Relaxed structures: Pnma Sb2Se3(101) on P21/c ZnAs2(100)

2 cells of Sb2Se3(101) on 2 of ZnAs2(100), with [010] along [010]; the film is strained by −4.2% and −4.5% in the plane and +3.5% along its normal. The learned potential PET-MAD placed the film on the substrate, for up to three pairs of terminations. DFT then relaxed up to 6 Å on each side of the interface, with the rest of the substrate held and the rest of the film rigid, and the same atoms of each slab alone.

The strained slab of Pnma Sb2Se3(101) alone (48 Sb and 72 Se atoms), relaxed in r2SCAN+rVV10:
120
Lattice="7.6511 0 0 0 15.9551 0 0 0 40.32" pbc="T T F"
Se 0.676 2.545 6.715
Se 4.501 2.545 6.715
Se 2.587 5.62 8.047
Se 6.413 5.62 8.047
Se 2.585 9.035 8.101
Se 6.411 9.035 8.101
Sb 2.588 3.006 8.435
Sb 6.414 3.006 8.435
Sb 0.673 10.721 8.716
Sb 4.498 10.721 8.716
Sb 0.674 6.453 9.894
Sb 4.5 6.453 9.894
Se 2.586 13.066 9.901
Se 6.411 13.066 9.901
Sb 0.673 15.175 10.597
Sb 4.498 15.175 10.597
Se 0.673 4.104 10.923
Se 4.498 4.104 10.923
Se 0.673 10.101 11.272
Se 4.499 10.101 11.272
Se 2.586 0.999 11.499
Se 6.411 0.999 11.499
Se 2.586 7.134 12.149
Se 6.411 7.134 12.149
Sb 2.585 11.926 12.218
Sb 6.411 11.926 12.218
Se 0.673 14.025 12.92
Se 4.498 14.025 12.92
Sb 2.584 4.709 13.044
Sb 6.409 4.709 13.044
Sb 2.586 0.396 14.096
Sb 6.411 0.396 14.096
Se 0.672 2.209 14.346
Se 4.498 2.209 14.346
Sb 0.67 7.99 14.604
Sb 4.496 7.99 14.604
Se 0.672 5.344 14.953
Se 4.497 5.344 14.953
Se 0.67 11.044 15.189
Se 4.495 11.044 15.189
Se 2.584 7.97 16.467
Se 6.41 7.97 16.467
Se 2.585 13.674 16.695
Se 6.411 13.674 16.695
Sb 2.584 11.033 17.05
Sb 6.409 11.033 17.05
Se 2.579 0.852 17.315
Se 6.404 0.852 17.315
Sb 0.67 2.661 17.564
Sb 4.496 2.661 17.564
Se 2.581 4.843 18.639
Se 6.406 4.843 18.639
Sb 0.674 14.303 18.611
Sb 4.499 14.303 18.611
Sb 0.671 6.979 19.247
Sb 4.496 6.979 19.247
Se 0.671 11.862 19.463
Se 4.496 11.862 19.463
Se 2.586 8.76 20.112
Se 6.411 8.76 20.112
Se 0.669 2.033 20.197
Se 4.495 2.033 20.197
Se 2.585 14.884 20.827
Se 6.411 14.884 20.827
Sb 2.583 3.818 21.055
Sb 6.409 3.818 21.055
Se 0.67 5.958 21.664
Se 4.496 5.958 21.664
Sb 2.584 12.446 21.689
Sb 6.409 12.446 21.689
Sb 2.586 8.132 22.741
Sb 6.411 8.132 22.741
Se 0.672 9.946 22.99
Se 4.498 9.946 22.99
Sb 0.67 15.726 23.249
Sb 4.496 15.726 23.249
Se 0.672 13.08 23.597
Se 4.497 13.08 23.597
Se 0.67 2.825 23.834
Se 4.495 2.825 23.834
Se 2.584 15.707 25.112
Se 6.41 15.707 25.112
Se 2.585 5.455 25.34
Se 6.411 5.455 25.34
Sb 2.584 2.815 25.695
Sb 6.409 2.815 25.695
Se 2.579 8.588 25.96
Se 6.404 8.588 25.96
Sb 0.67 10.397 26.209
Sb 4.496 10.397 26.209
Sb 0.674 6.085 27.256
Sb 4.499 6.085 27.256
Se 2.581 12.579 27.284
Se 6.406 12.579 27.284
Sb 0.666 14.727 27.974
Sb 4.492 14.727 27.974
Se 0.674 3.625 28.104
Se 4.5 3.625 28.104
Se 0.668 9.726 28.809
Se 4.494 9.726 28.809
Se 2.583 0.609 28.857
Se 6.409 0.609 28.857
Se 2.59 6.664 29.372
Se 6.416 6.664 29.372
Sb 2.579 11.509 29.658
Sb 6.405 11.509 29.658
Se 0.67 13.633 30.312
Se 4.495 13.633 30.312
Sb 2.588 4.296 30.363
Sb 6.414 4.296 30.363
Sb 2.578 15.945 31.436
Sb 6.404 15.945 31.436
Sb 0.679 7.693 31.873
Sb 4.504 7.693 31.873
Se 0.667 1.681 32.06
Se 4.492 1.681 32.06
Se 0.676 5.066 32.244
Se 4.502 5.066 32.244
Se 2.591 8.173 33.59
Se 6.417 8.173 33.59
